Relaxed structures: In2Se3-oct on MoSi2N4

In the stack, the two sheets are strained by up to about 3% to share a cell.

The stack (In8Mo7N28Se12Si14), relaxed in r2SCAN+rVV10:
69
Lattice="7.8604 0 0 -3.9302 6.8073 0 0 0 31.069" pbc="T T F"
N 1.684 0.324 7.046
N 6.737 1.297 7.046
N 3.93 2.269 7.046
N 1.123 3.242 7.046
N -1.684 4.214 7.046
N 3.369 5.186 7.046
N 0.561 6.159 7.046
Si 3.369 0.648 7.515
Si 0.562 1.621 7.515
Si 5.614 2.593 7.515
Si 2.807 3.566 7.515
Si 0 4.538 7.514
Si -2.807 5.511 7.514
Si 2.246 6.483 7.514
N 3.369 0.649 9.253
N 0.562 1.621 9.252
N 5.614 2.593 9.252
N 2.807 3.565 9.253
N 0 4.538 9.252
N -2.808 5.511 9.252
N 2.246 6.483 9.252
Mo 0 0 10.478
Mo 5.053 0.972 10.479
Mo 2.246 1.945 10.48
Mo -0.562 2.917 10.478
Mo 4.491 3.89 10.479
Mo 1.685 4.862 10.478
Mo -1.123 5.835 10.478
N 3.37 0.649 11.705
N 0.56 1.62 11.705
N 5.614 2.592 11.705
N 2.807 3.566 11.708
N 0 4.537 11.699
N -2.809 5.513 11.703
N 2.248 6.483 11.704
Si 3.371 0.648 13.445
Si 0.56 1.62 13.446
Si 5.614 2.595 13.445
Si 0 4.537 13.437
Si -2.807 5.513 13.443
Si 2.247 6.482 13.445
Si 2.806 3.566 13.45
N 1.687 0.325 13.906
N 6.736 1.297 13.91
N 3.931 2.269 13.912
N 1.119 3.241 13.903
N -1.684 4.218 13.894
N 3.37 5.187 13.91
N 0.563 6.155 13.897
Se 0.308 0.17 17.269
Se 4.236 0.175 17.272
Se -1.654 3.567 17.274
Se 2.28 3.577 17.269
In 2.273 1.305 18.631
In 6.205 1.303 18.634
In 0.311 4.709 18.63
In 4.24 4.708 18.631
Se 0.313 2.438 20.331
Se 4.241 2.438 20.334
Se -1.654 5.841 20.331
Se 2.276 5.842 20.331
In 0.31 2.44 22.834
In 4.24 2.44 22.835
In -1.656 5.843 22.834
In 2.274 5.843 22.834
Se 0.309 0.17 24.127
Se 4.239 0.17 24.128
Se -1.656 3.574 24.128
Se 2.274 3.574 24.129
